Relaxed structures: Sr2HfPtO6

In Sr2HfPtO6, one Hf atom in 4 was replaced by In or Bi. All runs used one cell of 40 atoms, in which the atoms and the lattice relaxed.

In substituting for Hf in Sr2HfPtO6 (C2/m), 1 in 4, spin-polarized, relaxed in r2SCAN:
{"group": "C2/m", "cell": {"a": 11.471, "b": 11.318, "c": 9.822, "beta": 125.39}, "sites": [["Hf", "2d", 0, 0.5, 0.5], ["Hf", "4g", 0, 0.2488, 0], ["In", "2c", 0, 0, 0.5], ["O", "4i", 0.0915, 0, 0.7596], ["O", "4i", 0.0944, 0.5, 0.7518], ["O", "8j", 0.0949, 0.2459, 0.2537], ["O", "8j", 0.1418, 0.3762, 0.031], ["O", "8j", 0.1421, 0.3731, 0.5313], ["O", "8j", 0.1453, 0.1236, 0.0361], ["O", "8j", 0.153, 0.128, 0.5467], ["Pt", "4f", 0.25, 0.25, 0.5], ["Pt", "4i", 0.2492, 0.5, 0.9983], ["Sr", "4i", 0.1286, 0.5, 0.251], ["Sr", "4i", 0.1308, 0, 0.2554], ["Sr", "8j", 0.1276, 0.2467, 0.7504]]}

In substituting for Hf in Sr2HfPtO6 (C2/m), 1 in 4, spin-polarized, relaxed in PBEsol:
{"group": "C2/m", "cell": {"a": 11.431, "b": 11.264, "c": 9.772, "beta": 125.33}, "sites": [["Hf", "2d", 0, 0.5, 0.5], ["Hf", "4g", 0, 0.2485, 0], ["In", "2c", 0, 0, 0.5], ["O", "4i", 0.0886, 0, 0.76], ["O", "4i", 0.0939, 0.5, 0.7523], ["O", "8j", 0.0937, 0.2444, 0.2541], ["O", "8j", 0.1423, 0.3762, 0.032], ["O", "8j", 0.1425, 0.3729, 0.5319], ["O", "8j", 0.1466, 0.1235, 0.038], ["O", "8j", 0.1564, 0.128, 0.5527], ["Pt", "4f", 0.25, 0.25, 0.5], ["Pt", "4i", 0.2492, 0.5, 0.9985], ["Sr", "4i", 0.1279, 0.5, 0.25], ["Sr", "4i", 0.1326, 0, 0.2558], ["Sr", "8j", 0.1286, 0.2468, 0.7515]]}

Bi substituting for Hf in Sr2HfPtO6 (C2/m), 1 in 4, spin-polarized, relaxed in r2SCAN:
{"group": "C2/m", "cell": {"a": 11.541, "b": 11.366, "c": 9.861, "beta": 125.29}, "sites": [["Bi", "2c", 0, 0, 0.5], ["Hf", "2d", 0, 0.5, 0.5], ["Hf", "4g", 0, 0.2481, 0], ["O", "4i", 0.0865, 0, 0.7633], ["O", "4i", 0.0954, 0.5, 0.7516], ["O", "8j", 0.093, 0.2429, 0.2532], ["O", "8j", 0.1407, 0.3758, 0.0292], ["O", "8j", 0.141, 0.3734, 0.5303], ["O", "8j", 0.1461, 0.1236, 0.0379], ["O", "8j", 0.1619, 0.1297, 0.5618], ["Pt", "4f", 0.25, 0.25, 0.5], ["Pt", "4i", 0.2492, 0.5, 0.9977], ["Sr", "4i", 0.1209, 0.5, 0.2445], ["Sr", "4i", 0.1368, 0, 0.2534], ["Sr", "8j", 0.1301, 0.2525, 0.7559]]}

Bi substituting for Hf in Sr2HfPtO6 (C2/m), 1 in 4, spin-polarized, relaxed in PBEsol:
{"group": "C2/m", "cell": {"a": 11.5, "b": 11.313, "c": 9.812, "beta": 125.22}, "sites": [["Bi", "2c", 0, 0, 0.5], ["Hf", "2d", 0, 0.5, 0.5], ["Hf", "4g", 0, 0.2479, 0], ["O", "4i", 0.0855, 0, 0.7651], ["O", "4i", 0.0942, 0.5, 0.7518], ["O", "8j", 0.0919, 0.2419, 0.2536], ["O", "8j", 0.1411, 0.3758, 0.0297], ["O", "8j", 0.1417, 0.3732, 0.5316], ["O", "8j", 0.1474, 0.1235, 0.04], ["O", "8j", 0.165, 0.1303, 0.5662], ["Pt", "4f", 0.25, 0.25, 0.5], ["Pt", "4i", 0.249, 0.5, 0.9974], ["Sr", "4i", 0.1209, 0.5, 0.2438], ["Sr", "4i", 0.1381, 0, 0.2542], ["Sr", "8j", 0.1308, 0.2526, 0.7565]]}
